Relaxed structures from a DFT study of a free-standing (001) film of 6 cation layers cut from polar orthorhombic (Pca21) ZrO2; polar axis c, with 1 × (F⁻ added on the positive face and H⁺ added on the negative face) per 27 Å² cell

They can include metastable forms, forms that only their symmetry keeps from distorting, and reference structures, such as a clean host or a free molecule. Many lattices were held, and may come from another functional. Learned potentials proposed many of the starting structures, and made any amorphous part.

A film (1 F, 1 H, 24 O and 12 Zr atoms), relaxed in r2SCAN+rVV10:
38
Lattice="5.0622 0 0 0 5.2732 0 0 0 29.8" pbc="T T F"
F 2.247 1.158 7.009
O 0.367 3.317 7.747
O 4.45 0.526 8.223
Zr 3.787 2.372 8.323
Zr 1.201 5.105 8.332
O 2.715 3.906 9.293
O 2.218 1.299 9.516
O 4.568 2.107 10.275
O 0.484 4.659 10.304
Zr 3.708 0.187 10.689
Zr 1.383 2.806 10.777
O 2.793 4.014 11.932
O 2.353 1.371 12.012
O 4.689 0.646 12.633
O 0.469 3.27 12.698
Zr 3.757 2.448 13.258
Zr 1.381 5.1 13.25
O 2.358 1.235 14.534
O 2.778 3.876 14.499
O 4.713 1.956 15.15
O 0.422 4.6 15.158
Zr 3.731 0.155 15.782
Zr 1.404 2.8 15.778
O 2.757 4.034 17.042
O 2.358 1.399 17.083
O 4.701 0.671 17.672
O 0.407 3.313 17.671
Zr 1.36 5.11 18.303
Zr 3.793 2.439 18.364
O 2.73 3.889 19.513
O 2.324 1.229 19.614
O 4.726 1.941 20.289
O 0.322 4.557 20.255
Zr 1.495 2.844 20.817
Zr 3.58 0.077 20.867
O 2.624 4.077 22.021
O 2.456 1.492 22.182
H 2.879 2.109 22.791

A film (1 F, 1 H, 24 O and 12 Zr atoms), relaxed in r2SCAN+rVV10:
38
Lattice="5.0622 0 0 0 5.2732 0 0 0 29.7" pbc="T T F"
F 2.242 1.212 6.997
O 0.36 3.369 7.732
O 4.445 0.578 8.209
Zr 3.781 2.424 8.31
Zr 1.196 5.156 8.318
O 2.709 3.956 9.281
O 2.213 1.349 9.504
O 4.564 2.158 10.263
O 0.478 4.708 10.29
Zr 3.703 0.238 10.677
Zr 1.378 2.855 10.766
O 2.789 4.064 11.921
O 2.349 1.421 12
O 4.687 0.696 12.62
O 0.465 3.319 12.689
Zr 3.752 2.498 13.247
Zr 1.378 5.15 13.24
O 2.357 1.284 14.521
O 2.776 3.926 14.492
O 4.711 2.004 15.141
O 0.421 4.651 15.15
Zr 3.728 0.206 15.775
Zr 1.4 2.848 15.768
O 2.759 4.08 17.039
O 2.357 1.447 17.066
O 4.698 0.722 17.677
O 0.405 3.36 17.656
Zr 3.782 2.498 18.348
Zr 1.355 5.152 18.302
O 2.735 3.935 19.515
O 2.332 1.296 19.584
O 0.328 4.595 20.232
O 4.714 1.993 20.322
Zr 3.587 0.149 20.821
Zr 1.506 2.905 20.858
O 2.578 4.192 22.012
O 2.378 1.488 22.188
H 1.98 0.775 22.703
